Relaxed point defects in AgNa3Y4S2Se6 (R-3m)

Each is one defect in a periodic cell, named by the atoms that it adds and removes. Nearby atoms may have rearranged, and its site needn't be the most stable one. Unless it was free, the lattice is the bulk crystal's, which may come from another functional.

One interstitial Ag atom (Ag5Na12S8Se24Y16, charge +1), loosely relaxed in r2SCAN:
65
Lattice="-8.1806 -4.7231 6.7785 0 9.4462 6.7785 -8.1806 4.7231 -6.7785" pbc="T T T"
Se -10.198 3.541 -4.871
Se -6.095 3.475 -4.926
Se -8.201 7.135 -4.929
Y -8.146 2.322 -3.283
Y -12.219 2.375 -3.336
Y -10.218 5.927 -3.285
Y -6.088 5.915 -3.259
S -8.154 4.716 -1.889
Na -4.106 0.062 0.045
Na -10.208 3.528 0.037
Na -6.094 3.544 0.04
Na -8.139 7.077 0.031
Na -10.159 10.552 0.047
Ag -7.987 0.072 0.142
Ag -12.03 7.203 0.172
Ag -4.097 7.106 0.305
Ag -15.132 0.693 0.441
Se -10.206 -1.165 1.771
Se -6.06 -1.177 1.768
Se -8.153 2.382 1.791
Se -14.28 5.892 1.773
Se -10.179 5.887 1.793
Se -6.114 5.897 1.797
Se -1.986 5.887 1.764
Se -12.218 9.489 1.769
Se -4.061 9.49 1.77
S -12.275 2.343 1.968
S -4.041 2.359 1.966
S -8.138 9.461 1.96
Y -14.251 8.253 3.305
Y -12.229 -2.332 3.429
Y -10.198 1.195 3.41
Y -6.107 1.199 3.402
Y -16.305 4.726 3.424
Y -12.235 4.711 3.408
Y -4.05 4.732 3.4
Y -10.175 8.263 3.4
Y -6.098 8.268 3.4
Y -8.143 4.722 3.459
S -8.142 -0.008 4.829
S -12.245 7.098 4.817
S -4.013 7.113 4.824
Se -4.069 0.005 5.046
Se -10.202 3.54 5.035
Se -6.072 3.54 5.034
Se -2.004 3.564 5.047
Se -16.261 7.059 4.97
Se -8.137 7.108 5.033
Se -6.083 10.622 5.049
Se -12.222 0.009 5.06
Se -14.271 3.554 5.063
Se -10.198 10.613 5.053
Ag -1.097 8.798 6.403
Na -6.131 -1.056 6.75
Na -12.15 9.352 6.742
Na -10.187 -1.158 6.785
Na -8.137 2.359 6.761
Na -14.273 5.898 6.791
Na -10.187 5.92 6.762
Na -6.087 5.921 6.76
S -8.139 4.739 8.688
Y -10.189 3.543 10.077
Y -8.142 7.132 10.088
Se -6.093 5.913 11.685
Se -10.183 5.977 11.746

One interstitial Y atom (Ag4Na12S8Se24Y17, charge +3), loosely relaxed in r2SCAN:
65
Lattice="-8.1806 -4.7231 6.7785 0 9.4462 6.7785 -8.1806 4.7231 -6.7785" pbc="T T T"
Se -10.065 3.618 -4.965
Y -12.176 2.396 -3.315
Y -8.085 2.349 -3.246
Y -10.172 5.971 -3.245
S -8.102 4.75 -1.899
Se -10.127 8.309 -1.762
Se -10.155 1.222 -1.715
Se -12.177 4.735 -1.715
Na -12.12 0.024 0.037
Na -6.12 3.616 0.02
Na -8.097 7.032 0.013
Ag -8.115 -0.009 0.143
Y -16.172 0.103 0.055
Na -14.168 3.62 0.06
Na -10.137 3.578 0.061
Ag -12.2 7.108 0.119
Na -4.322 0.445 0.214
Na -9.943 10.186 0.228
Se -10.172 -1.173 1.802
Se -6.012 -1.168 1.819
Se -14.272 -1.112 1.772
Se -16.266 2.348 1.776
Se -8.089 2.367 1.804
Se -14.255 5.919 1.804
Se -10.157 5.945 1.803
Se -6.047 5.935 1.779
Se -12.178 9.512 1.822
S -12.206 2.381 1.999
S -3.977 2.388 2.009
S -8.094 9.503 2.008
Y -8.098 -2.285 3.325
Y -14.191 8.27 3.325
Y -12.186 -2.324 3.423
Y -10.141 1.212 3.426
Y -12.174 4.749 3.431
Y -8.1 4.747 3.444
Y -4.025 4.719 3.365
Y -16.271 4.762 3.426
Y -6.098 8.295 3.366
Y -14.181 1.238 3.524
Y -6.064 1.22 3.467
Y -10.137 8.269 3.472
S -4.051 7.089 4.731
S -8.094 -0.018 4.863
S -12.227 7.136 4.865
Se -6.038 10.661 5.013
Se -12.183 -0.01 5.058
Se -14.262 3.595 5.057
Se -10.165 3.551 5.063
Se -6.017 3.569 5.053
Se -8.077 7.137 5.058
Se -14.27 10.632 5.07
Ag -2.443 8.027 6.178
Na -8.068 2.332 6.729
Na -10.151 5.953 6.743
Na -10.143 -1.107 6.777
Ag -12.17 2.4 6.83
Na -14.202 5.93 6.775
Na -6.021 5.946 6.769
Se -10.108 1.162 8.525
Se -12.215 4.807 8.53
S -8.062 4.775 8.697
Y -10.139 3.574 9.91
Se -8.137 2.473 11.856
Se -10.094 5.863 11.852

One interstitial Y atom (Ag4Na12S8Se24Y17, charge +2, atomic moments summing to 0.6 μB), loosely relaxed in r2SCAN:
65
Lattice="-8.1806 -4.7231 6.7785 0 9.4462 6.7785 -8.1806 4.7231 -6.7785" pbc="T T T"
Se -6.109 3.585 -5.016
Se -10.117 3.591 -4.917
Y -12.198 2.385 -3.293
Y -10.164 5.957 -3.252
Y -8.093 2.357 -3.249
S -8.084 4.754 -1.888
Se -6.041 1.225 -1.758
Se -10.123 8.3 -1.758
Se -14.279 1.182 -1.697
Se -10.155 1.208 -1.698
Se -12.189 4.741 -1.693
Y -16.237 0.054 0.025
Na -14.196 3.592 0.046
Na -6.114 3.621 0.01
Na -8.081 7.034 0.006
Ag -8.099 0.021 0.117
Na -12.132 0.056 0.056
Na -10.142 3.581 0.067
Ag -12.179 7.11 0.092
Na -4.319 0.444 0.207
Na -9.94 10.186 0.226
Se -10.161 -1.156 1.782
Se -6.015 -1.152 1.826
Se -16.289 2.338 1.763
Se -8.085 2.381 1.803
Se -14.234 5.921 1.774
Se -10.14 5.944 1.802
Se -6.048 5.934 1.777
Se -12.175 9.507 1.825
S -12.197 2.383 1.974
S -3.983 2.394 2.014
S -8.081 9.495 2.013
Y -8.098 -2.297 3.339
Y -14.198 8.268 3.345
Y -12.185 -2.32 3.398
Y -10.137 1.218 3.419
Y -4.019 4.726 3.372
Y -16.257 4.753 3.4
Y -12.177 4.751 3.414
Y -8.092 4.754 3.441
Y -6.084 8.296 3.373
Y -14.19 1.233 3.472
Y -6.065 1.22 3.471
Y -10.142 8.275 3.463
S -4.077 7.075 4.78
S -8.1 0.001 4.86
S -12.204 7.121 4.865
Se -12.189 0.003 5.035
Se -14.249 3.577 5.036
Se -16.254 7.124 5.05
Se -10.121 -3.507 5.052
Se -10.161 3.559 5.052
Se -6.022 3.579 5.053
Se -8.08 7.135 5.055
Ag -2.414 8.021 6.184
Na -10.149 -1.098 6.773
Ag -12.171 2.399 6.83
Na -8.07 2.392 6.77
Na -14.174 5.907 6.776
Na -10.154 5.949 6.755
Na -6.021 5.967 6.788
Se -10.116 1.177 8.539
Se -12.2 4.789 8.542
S -8.073 4.764 8.707
Y -10.137 3.571 9.995

S in place of one Na atom (Ag4Na11S9Se24Y16, charge +1), loosely relaxed in r2SCAN:
64
Lattice="-8.1806 -4.7231 6.7785 0 9.4462 6.7785 -8.1806 4.7231 -6.7785" pbc="T T T"
Se -10.145 3.535 -5.007
Se -8.162 7.082 -5.003
Y -10.209 5.907 -3.384
Y -8.268 2.281 -3.268
S -8.131 4.7 -1.976
Na -14.247 3.49 0.038
Na -10.302 3.491 0.04
Na -6.139 3.548 0.032
Na -2.076 3.55 0.046
Na -8.177 7.13 0.019
Na -6.165 10.615 0.034
Na -4.095 -0.01 0.068
Se -14.259 -0.971 1.731
Se -10.29 -0.973 1.734
Se -10.218 5.922 1.718
Se -6.229 -1.187 1.771
Se -8.211 2.361 1.776
Se -6.12 5.924 1.761
Se -2.076 5.927 1.761
Se -4.094 9.432 1.797
S -4.099 2.351 1.949
S -12.28 2.398 2.01
S -8.152 9.482 1.957
Y -12.278 4.76 3.323
Y -10.244 8.278 3.339
Y -6.166 1.182 3.397
Y -8.179 4.75 3.359
Y -4.099 4.716 3.406
Y -6.13 8.245 3.408
Y -2.06 8.248 3.41
Y -4.095 11.737 3.417
Y -8.105 -2.443 3.511
Y -14.295 1.342 3.501
Y -10.263 1.342 3.497
S -12.278 7.08 4.697
S -8.245 -0.023 4.803
S -4.096 7.078 4.866
Se -12.276 -0.029 4.999
Se -4.096 -0.006 4.993
Se -6.163 3.551 5.008
Se -2.031 3.551 5.009
Se -8.205 7.105 5.012
Se -14.279 10.6 5.027
Se -10.274 10.601 5.03
Se -6.111 10.64 5.027
Se -14.315 3.649 5.053
Se -10.241 3.647 5.053
Ag -8.146 9.529 6.611
Ag -12.279 2.304 6.666
Ag -4.1 2.373 6.712
Na -8.201 2.384 6.779
Na -10.206 5.896 6.812
Na -6.148 5.912 6.767
Na -2.037 5.912 6.767
S -12.277 8.253 7.417
Se -6.159 1.196 8.495
Se -4.095 4.757 8.501
S -8.22 4.755 8.734
Y -8.199 0.025 10.134
Y -6.13 3.556 10.113
Y -4.097 7.081 10.15
Se -8.166 2.381 11.792
Se -10.263 5.92 11.81
Ag -8.233 4.806 13.381

S in place of one Na atom (Ag4Na11S9Se24Y16, charge -1), loosely relaxed in r2SCAN:
64
Lattice="-8.1806 -4.7231 6.7785 0 9.4462 6.7785 -8.1806 4.7231 -6.7785" pbc="T T T"
Se -10.273 3.544 -4.963
Y -10.18 5.909 -3.364
Y -8.329 2.288 -3.188
S -8.131 4.726 -1.913
Na -4.094 0.033 0.035
Na -14.238 3.525 0.034
Na -6.106 3.605 -0.003
Ag -12.239 7.041 0.044
Na -8.137 7.047 -0.015
Na -10.269 3.517 0.073
Na -10.167 10.622 0.057
S -13.143 -0.817 1.374
Se -7.208 13.132 1.446
Se -0.023 2.414 1.744
Se -10.038 -1.149 1.789
Se -6.113 -1.139 1.771
Se -8.125 2.381 1.772
Se -14.282 5.913 1.761
Se -10.187 5.919 1.787
Se -6.092 5.933 1.791
Se -2.053 5.925 1.762
Se -12.242 9.438 1.778
Se -4.078 9.445 1.764
S -4.064 2.384 1.975
S -12.188 2.478 1.974
S -8.196 9.431 2.034
Y -14.256 1.054 3.15
Y -16.322 4.677 3.346
Y -4.094 -2.353 3.398
Y -8.11 -2.339 3.439
Y -10.198 1.201 3.37
Y -6.108 1.19 3.418
Y -12.257 4.718 3.428
Y -8.139 4.729 3.376
Y -4.061 4.741 3.417
Y -14.267 8.258 3.415
Y -6.116 8.28 3.405
Y -10.245 8.237 3.455
S -12.267 7.041 4.836
S -8.151 0.026 4.884
S -4.06 7.117 4.868
Se -12.257 0.003 4.982
Se -4.059 0.021 5.035
Se -14.307 3.466 4.966
Se -10.158 3.565 5.036
Se -6.105 3.565 5.033
Se -2.017 3.555 5.031
Se -8.139 7.071 5.043
Se -14.231 10.655 5.004
Se -6.077 10.705 4.96
Se -10.34 10.585 5.113
Ag -8.252 9.481 6.485
Ag -12.217 2.395 6.552
Na -10.23 -1.135 6.794
Na -8.149 2.355 6.797
Na -6.112 5.916 6.826
Na -14.224 5.978 6.762
Na -10.256 5.987 6.785
S -8.152 4.73 8.764
Y -12.152 7.112 10.101
Y -10.206 3.532 10.156
Se -8.178 2.271 11.722
Se -10.247 5.939 11.803
Ag -8.155 4.756 12.782

S in place of one Na atom (Ag4Na11S9Se24Y16, charge -3), loosely relaxed in r2SCAN:
64
Lattice="-8.1806 -4.7231 6.7785 0 9.4462 6.7785 -8.1806 4.7231 -6.7785" pbc="T T T"
Se -10.307 3.533 -4.948
Y -10.198 5.891 -3.408
Y -12.276 2.373 -3.328
Y -8.274 2.319 -3.185
S -8.172 4.768 -1.959
Se -10.344 1.175 -1.652
Se -14.191 1.162 -1.635
Na -6.102 3.604 -0.095
Na -4.115 0.03 0.037
Na -10.262 3.643 0.014
Na -8.178 7.036 -0.019
Na -6.178 10.517 -0.027
Ag -12.273 6.998 0.121
Na -10.194 10.599 0.113
S -12.278 0.006 1.41
Se -8.142 2.388 1.684
Se -0.052 2.392 1.681
Se -4.093 9.391 1.708
Se -6.69 12.725 1.667
Se -6.085 -1.193 1.841
Se -6.122 5.914 1.779
Se -2.072 5.914 1.777
Se -14.335 5.982 1.833
Se -10.213 5.982 1.834
Se -12.275 9.424 1.845
S -4.097 2.387 1.945
S -12.271 2.887 1.882
S -8.238 9.373 2.032
Y -14.158 1.086 2.944
Y -10.399 1.078 2.953
Y -6.173 1.171 3.377
Y -8.187 4.693 3.36
Y -4.097 4.723 3.4
Y -6.138 8.296 3.412
Y -2.048 8.292 3.417
Y -14.303 8.27 3.535
Y -10.238 8.276 3.529
Y -8.089 -2.413 3.627
Y -12.275 4.804 3.564
S -8.19 0.045 4.835
Se -12.278 0.019 4.914
S -4.094 7.083 4.86
Se -4.095 0.075 5.022
Se -14.366 3.454 4.954
Se -10.18 3.457 4.953
Se -6.138 3.547 5.019
Se -2.052 3.544 5.014
Se -8.13 7.019 5.032
Se -0.054 7.002 5.027
S -12.267 7.112 4.956
Se -2.132 10.641 5.001
Se -6.054 10.658 4.967
Ag -12.263 2.388 6.519
Ag -8.399 9.426 6.553
Na -10.265 -1.114 6.686
Na -6.102 -1.079 6.799
Na -8.19 2.311 6.761
Na -10.191 5.794 6.751
Na -6.172 5.879 6.893
Se -9.711 7.963 8.497
S -8.124 4.65 8.829
Y -12.297 7.308 9.71
Y -8.179 -0.038 10.132
Ag -8.107 4.712 13.196

S in place of one Na atom (Ag4Na11S9Se24Y16, charge -2, atomic moments summing to 0.7 μB), loosely relaxed in r2SCAN:
64
Lattice="-8.1806 -4.7231 6.7785 0 9.4462 6.7785 -8.1806 4.7231 -6.7785" pbc="T T T"
Se -10.293 3.538 -4.956
Y -10.197 5.902 -3.4
Y -12.277 2.371 -3.34
Y -8.272 2.338 -3.223
S -8.149 4.768 -1.954
Se -14.229 1.185 -1.667
Se -10.316 1.189 -1.669
Na -4.102 0.025 0.042
Na -14.28 3.611 0.024
Na -10.262 3.616 0.022
Na -6.127 3.604 -0.049
Na -8.174 7.042 -0.027
Na -6.146 10.565 -0.017
Ag -12.273 6.99 0.116
Na -10.213 10.601 0.086
S -12.33 -0.315 1.415
Se -8.162 2.38 1.711
Se -0.03 2.384 1.707
Se -4.095 9.412 1.729
Se -6.678 12.858 1.651
Se -6.083 -1.182 1.825
Se -6.126 5.919 1.781
Se -2.066 5.921 1.78
Se -14.333 5.964 1.813
Se -10.213 5.967 1.813
Se -12.275 9.434 1.825
S -12.268 2.744 1.904
S -4.097 2.383 1.953
S -8.222 9.412 2.038
Y -14.181 1.09 3.058
Y -10.379 1.087 3.059
Y -6.174 1.178 3.385
Y -8.185 4.687 3.36
Y -4.094 4.727 3.404
Y -6.138 8.272 3.412
Y -2.053 8.27 3.414
Y -12.273 4.787 3.501
Y -14.293 8.273 3.502
Y -10.254 8.273 3.503
Y -8.097 -2.386 3.563
S -8.222 0.046 4.831
S -12.273 7.083 4.915
S -4.095 7.089 4.871
Se -12.278 0.011 4.965
Se -4.093 0.063 5.023
Se -14.348 3.471 4.96
Se -10.197 3.471 4.961
Se -6.138 3.549 5.019
Se -2.049 3.546 5.015
Se -8.15 7.024 5.022
Se -0.038 7.014 5.019
Se -6.073 10.662 4.983
Ag -8.264 9.46 6.418
Ag -12.267 2.412 6.526
Na -10.254 -1.116 6.736
Na -8.191 2.317 6.755
Na -10.227 5.85 6.762
Na -6.168 5.881 6.872
Se -9.725 8.119 8.463
S -8.15 4.687 8.824
Y -12.277 7.19 9.901
Y -8.183 -0.041 10.132
Se -10.303 5.938 11.77
Ag -8.154 4.736 13.107

S in place of one Ag atom (Ag3Na12S9Se24Y16, charge +3), loosely relaxed in r2SCAN:
64
Lattice="-8.1806 -4.7231 6.7785 0 9.4462 6.7785 -8.1806 4.7231 -6.7785" pbc="T T T"
Se -10.178 3.606 -5.049
Se -8.211 7.007 -5.049
Y -8.254 2.342 -3.322
Y -10.25 5.917 -3.32
Y -6.152 5.973 -3.321
S -8.167 4.716 -1.948
Na -12.125 -0.012 0.021
Na -4.14 0.035 0.038
Na -6.163 3.556 0.046
Na -2.101 3.569 0.04
Na -8.187 7.107 0.048
Na -6.052 10.503 0.021
Na -10.248 3.532 0.051
Se -10.258 5.922 1.75
Se -10.258 -1.191 1.788
Se -6.153 -1.229 1.838
Se -8.191 2.317 1.757
Se -14.339 5.895 1.775
Se -6.1 5.937 1.752
Se -2.01 5.942 1.839
Se -12.271 9.474 1.779
Se -4.096 9.476 1.792
S -12.301 2.352 1.97
S -4.092 2.361 2
S -8.189 9.479 1.963
Y -8.177 4.725 3.342
Y -8.253 -2.316 3.369
Y -10.229 1.195 3.413
Y -6.161 1.185 3.424
Y -12.251 4.728 3.393
Y -4.108 4.742 3.416
Y -10.216 8.244 3.396
Y -6.156 8.261 3.408
Y -2.118 8.3 3.365
S -12.308 7.105 4.841
S -8.2 -0.025 4.871
S -4.077 7.114 4.866
Se -4.111 -0.093 5.02
Se -12.332 -0.047 4.967
Se -10.238 3.548 5.031
Se -14.374 3.592 5.001
Se -6.153 3.556 5.035
Se -1.978 3.611 5.015
Se -8.188 7.091 5.034
Se -10.291 10.649 5.005
Se -6.135 10.699 4.965
Se -16.295 7.344 5.29
Se -14.499 10.44 5.28
Ag -4.03 2.325 6.405
Ag -12.323 2.325 6.525
S -15.879 9.171 6.582
Ag -8.168 9.493 6.578
Na -6.146 -1.134 6.823
Na -8.193 2.398 6.795
Na -10.201 5.89 6.796
Na -6.14 5.914 6.776
Na -2.092 5.888 6.821
Se -14.528 8.387 8.279
S -8.165 4.715 8.799
Y -8.179 -0.161 10.002
Y -6.057 3.497 10.028
Y -3.945 7.169 10.005
Y -12.13 7 10.264
Se -10.206 5.891 11.847

S in place of one Ag atom (Ag3Na12S9Se24Y16, charge +1), loosely relaxed in r2SCAN:
64
Lattice="-8.1806 -4.7231 6.7785 0 9.4462 6.7785 -8.1806 4.7231 -6.7785" pbc="T T T"
Se -10.227 3.553 -4.974
Y -8.314 2.307 -3.301
Y -10.349 5.822 -3.273
S -8.18 4.718 -1.96
Na -6.211 10.569 -0.076
Na -10.267 3.508 0.031
Na -2.132 3.502 -0.049
Na -6.174 3.556 -0.018
Na -8.184 7.052 -0.015
Ag -4.006 7.147 0.302
S -15.264 0.64 0.653
Se -10.277 -1.167 1.742
Se -6.153 -1.186 1.732
Se -14.332 5.844 1.734
Se -2.02 5.832 1.734
Se -10.24 5.89 1.747
Se -12.29 9.431 1.716
Se -4.14 9.527 1.735
Se -6.276 12.919 1.738
Se -0.169 2.288 1.805
Se -8.197 2.358 1.753
Se -6.148 5.901 1.75
S -12.257 2.361 1.949
S -8.213 9.456 1.939
S -4.114 2.331 1.964
Y -14.259 1.218 3.411
Y -10.221 1.186 3.395
Y -6.181 1.165 3.378
Y -12.265 4.721 3.386
Y -8.195 4.719 3.39
Y -4.108 4.709 3.375
Y -10.256 8.244 3.354
Y -6.162 8.273 3.368
Y -12.185 -2.377 3.473
Y -16.33 4.809 3.46
S -8.205 -0.045 4.825
S -12.308 7.081 4.809
S -4.096 7.091 4.781
Se -12.289 0.008 5.003
Se -14.314 3.519 5.004
Se -10.239 3.536 5.017
Se -6.145 3.528 5
Se -2.027 3.539 4.99
Se -8.2 7.096 4.991
Se -10.295 10.582 5.038
Se -6.139 10.657 4.974
Se -4.175 -0.061 5.051
Ag -3.986 2.365 6.62
Na -8.184 2.345 6.749
Na -10.237 5.914 6.745
Na -6.161 5.897 6.741
Na -12.258 9.415 6.736
Na -6.165 -1.182 6.757
Na -2.04 5.962 6.766
Ag -8.11 9.445 6.756
Na -4.056 9.439 6.775
S -8.208 4.71 8.65
Y -10.236 3.536 10.114
Y -6.155 3.496 10.07
Y -8.221 7.078 10.089
Y -4.083 7.08 10.093
Se -6.141 5.868 11.659
Se -8.19 2.407 11.757
Se -10.195 5.876 11.76

S in place of one Y atom (Ag4Na12S9Se24Y15, charge +1), relaxed in r2SCAN:
64
Lattice="-8.1806 -4.7231 6.7785 0 9.4462 6.7785 -8.1806 4.7231 -6.7785" pbc="T T T"
Ag -8.181 4.733 -6.728
Se -10.242 3.527 -4.997
Se -6.129 3.524 -5.008
Se -8.189 7.101 -5.009
Y -4.094 2.361 -3.374
Y -8.175 9.437 -3.379
Y -12.266 2.357 -3.347
S -8.185 4.711 -1.973
Na -10.22 3.545 -0.016
Na -6.154 3.543 -0.022
Na -8.187 7.038 -0.022
Ag -12.031 6.932 0.25
Ag -8.189 0.258 0.333
Se -10.229 -1.196 1.74
Se -6.136 -1.197 1.739
Se -14.329 5.914 1.737
Se -2.073 5.918 1.731
Se -12.287 9.448 1.74
Se -4.092 9.421 1.737
Se -8.178 2.484 1.792
Se -10.136 5.843 1.803
S -12.279 2.356 1.913
S -4.095 2.368 1.923
Se -6.267 5.815 1.871
S -8.177 9.414 1.926
Y -10.197 1.216 3.324
Y -6.178 1.187 3.294
Y -12.245 4.731 3.331
Y -4.069 4.732 3.346
Y -10.257 8.229 3.302
Y -6.109 8.268 3.346
Y -14.315 1.177 3.367
Y -2.059 1.18 3.377
Y -8.184 11.777 3.382
S -8.043 4.817 3.601
S -8.179 0.016 4.79
S -12.269 7.079 4.798
S -4.09 7.079 4.811
Se -10.082 3.644 4.927
Se -6.359 3.712 4.88
Se -8.159 6.793 4.885
Se -12.252 0.037 5.013
Se -4.135 0.057 5.009
Se -14.266 3.533 5.023
Se -2.101 3.543 5.021
Se -10.195 10.551 5.014
Se -6.157 10.572 5.017
Ag -12.207 2.39 6.696
Na -10.223 -1.183 6.76
Na -6.146 -1.178 6.765
Na -8.204 2.358 6.771
Na -14.317 5.908 6.765
Na -10.259 5.889 6.784
Na -6.11 5.914 6.815
Na -2.047 5.911 6.773
Na -12.277 9.431 6.761
Na -4.083 9.436 6.767
S -8.184 4.724 8.714
Y -6.147 3.545 10.165
Y -10.217 3.552 10.17
Y -8.187 7.079 10.163
Se -8.186 2.348 11.783
Se -10.227 5.903 11.791
Se -6.145 5.902 11.794

S in place of one Y atom (Ag4Na12S9Se24Y15, charge -1), loosely relaxed in r2SCAN:
64
Lattice="-8.1806 -4.7231 6.7785 0 9.4462 6.7785 -8.1806 4.7231 -6.7785" pbc="T T T"
Se -10.231 3.516 -5.042
Se -6.128 3.517 -5.044
Se -8.18 7.067 -5.048
S -8.176 4.705 -1.985
Na -10.18 3.496 0.004
Na -6.177 3.499 0.003
Na -8.179 6.997 0.025
Na -10.238 10.575 -0.009
Na -6.118 10.574 -0.011
Ag -8.186 14.111 0.038
Ag -8.175 0.176 0.784
Se -10.557 6.017 1.466
Se -5.798 6.019 1.463
Se -14.342 5.89 1.749
Se -2.018 5.89 1.75
Se -12.262 9.413 1.795
Se -4.095 9.417 1.796
S -12.275 2.329 1.901
S -4.083 2.331 1.907
Se -8.179 2.526 1.871
S -8.176 9.47 1.883
Y -14.31 1.147 3.348
Y -2.045 1.144 3.35
Y -10.123 8.148 3.349
Y -10.191 1.223 3.361
Y -6.169 1.221 3.363
Y -12.235 4.683 3.365
Y -4.127 4.688 3.369
Y -6.229 8.149 3.351
Y -14.299 8.228 3.396
Y -2.058 8.23 3.397
Y -12.236 11.744 3.4
Y -4.119 11.746 3.397
Y -8.18 11.767 3.379
S -8.172 6.171 3.546
S -8.18 -0.036 4.81
S -12.234 7.03 4.824
S -4.12 7.034 4.827
Se -12.277 -0.045 4.97
Se -4.081 -0.045 4.97
Se -14.336 3.511 4.971
Se -2.02 3.513 4.967
Se -10.213 10.59 4.974
Se -6.141 10.594 4.974
Se -10.371 3.44 5.104
Se -5.986 3.439 5.105
Se -8.179 7.398 5.442
Ag -12.189 2.301 6.621
Ag -4.164 2.3 6.62
Na -8.179 2.399 6.711
Na -12.238 9.409 6.736
Na -4.117 9.411 6.738
Na -10.232 -1.189 6.755
Na -6.128 -1.19 6.753
Na -10.262 5.795 6.773
Na -6.095 5.795 6.774
Se -10.256 8.211 8.546
Se -6.099 8.209 8.544
S -8.179 4.688 8.732
Y -8.177 -0.021 10.141
Y -8.178 7.052 10.152
Se -8.179 2.319 11.787
Se -10.216 5.867 11.789
Se -6.14 5.865 11.79

S in place of one Y atom (Ag4Na12S9Se24Y15, charge -3), loosely relaxed in r2SCAN:
64
Lattice="-8.1806 -4.7231 6.7785 0 9.4462 6.7785 -8.1806 4.7231 -6.7785" pbc="T T T"
Se -8.18 7.037 -5.073
S -8.178 4.697 -1.983
Na -10.186 3.545 0.032
Na -6.172 3.534 0.025
Na -14.286 3.56 -0.016
Na -2.075 3.562 -0.015
Na -10.249 10.523 -0.004
Na -6.103 10.523 -0.007
Ag -8.184 14.093 -0.033
Na -8.176 6.944 0.084
Ag -8.177 0.183 0.742
Se -5.76 6.024 1.445
Se -10.59 6.02 1.456
Se -10.217 12.944 1.741
Se -6.138 12.947 1.736
Se -10.251 -1.225 1.789
Se -6.104 -1.227 1.789
Se -14.366 5.896 1.769
Se -1.997 5.9 1.773
Se -12.256 9.406 1.829
Se -4.096 9.405 1.827
S -12.267 2.317 1.899
S -4.091 2.313 1.896
Se -8.178 2.517 1.863
S -8.179 9.431 1.912
Y -12.211 4.702 3.331
Y -4.15 4.696 3.332
Y -14.306 1.155 3.361
Y -6.164 1.249 3.399
Y -2.052 1.158 3.363
Y -10.19 1.251 3.397
Y -10.109 8.081 3.389
Y -6.241 8.092 3.389
Y -14.29 8.206 3.388
Y -2.065 8.208 3.392
Y -12.231 11.729 3.395
Y -8.174 11.739 3.394
Y -4.128 11.728 3.39
S -8.152 6.239 3.698
S -8.178 -0.026 4.834
Se -12.272 -0.084 4.924
Se -4.083 -0.083 4.927
Se -14.364 3.526 4.914
Se -1.997 3.526 4.918
S -12.245 7.024 4.851
S -4.116 7.021 4.852
Se -10.311 3.497 5.046
Se -10.216 10.598 4.991
Se -6.137 10.597 4.995
Se -6.044 3.493 5.052
Se -8.198 7.471 5.572
Ag -12.263 2.334 6.412
Ag -4.097 2.336 6.43
Na -8.179 2.413 6.716
Na -10.273 5.786 6.781
Na -6.091 5.793 6.777
Na -12.232 9.401 6.75
Na -4.121 9.395 6.752
S -8.18 4.694 8.75
Y -8.182 -0.018 10.11
Y -8.177 7.063 10.161
Se -8.177 2.324 11.806
Se -10.217 5.87 11.8
Se -6.138 5.865 11.798

S in place of one Y atom (Ag4Na12S9Se24Y15, charge -5), loosely relaxed in r2SCAN:
64
Lattice="-8.1806 -4.7231 6.7785 0 9.4462 6.7785 -8.1806 4.7231 -6.7785" pbc="T T T"
Se -6.115 3.538 -5.052
Se -8.174 7.114 -5.055
Se -10.192 3.556 -5.037
Y -8.145 2.364 -3.388
Y -10.199 5.926 -3.399
Y -12.233 2.38 -3.331
S -8.155 4.737 -1.976
Se -14.294 1.198 -1.703
Ag -16.299 0.037 0.03
Na -12.148 0.028 0.038
Na -4.136 0.031 0.034
Na -14.232 3.647 0.032
Na -6.155 3.571 0.043
Na -8.172 7.045 0.047
Na -10.224 10.551 0.035
Na -9.984 3.704 0.324
Ag -4.416 6.896 0.493
Se -7.99 1.743 1.339
Se -10.692 6.394 1.324
Se -6.053 -1.269 1.85
Se -10.193 -1.2 1.83
Se -14.322 5.949 1.834
S -12.329 2.334 1.851
S -4.037 2.399 1.919
Se -6.24 5.841 1.884
Se -1.99 5.927 1.905
S -8.128 9.467 1.925
Se -4.047 9.485 1.906
Se -12.316 9.558 1.854
S -9.407 4.038 3.074
Y -6.165 1.255 3.343
Y -10.185 8.197 3.342
Y -12.209 -2.296 3.385
Y -8.161 -2.287 3.42
Y -14.255 1.217 3.368
Y -10.096 1.546 3.392
Y -16.279 4.749 3.39
Y -11.913 4.669 3.393
Y -4.143 4.735 3.411
Y -6.153 8.207 3.414
Y -14.253 8.251 3.43
Y -2.012 8.29 3.456
Se -12.292 -0.02 4.943
Se -4.045 0.013 4.946
S -8.13 0.064 4.878
Se -14.344 3.537 4.942
Se -1.972 3.574 4.926
S -12.197 7.1 4.888
S -4.067 7.097 4.905
Se -6.063 10.673 4.93
Se -6.157 3.562 4.979
Se -8.178 7.074 4.996
Se -10.195 10.657 4.952
Se -10.187 -3.505 5.083
Se -16.319 7.099 5.086
Se -10.882 3.168 5.655
Ag -4.299 2.557 6.432
Ag -8.083 9.174 6.471
Na -10.224 -1.017 6.745
Na -8.237 2.465 6.719
Na -10.171 5.807 6.718
Na -14.191 5.82 6.756
Na -6.181 5.877 6.767
S -8.153 4.745 8.805
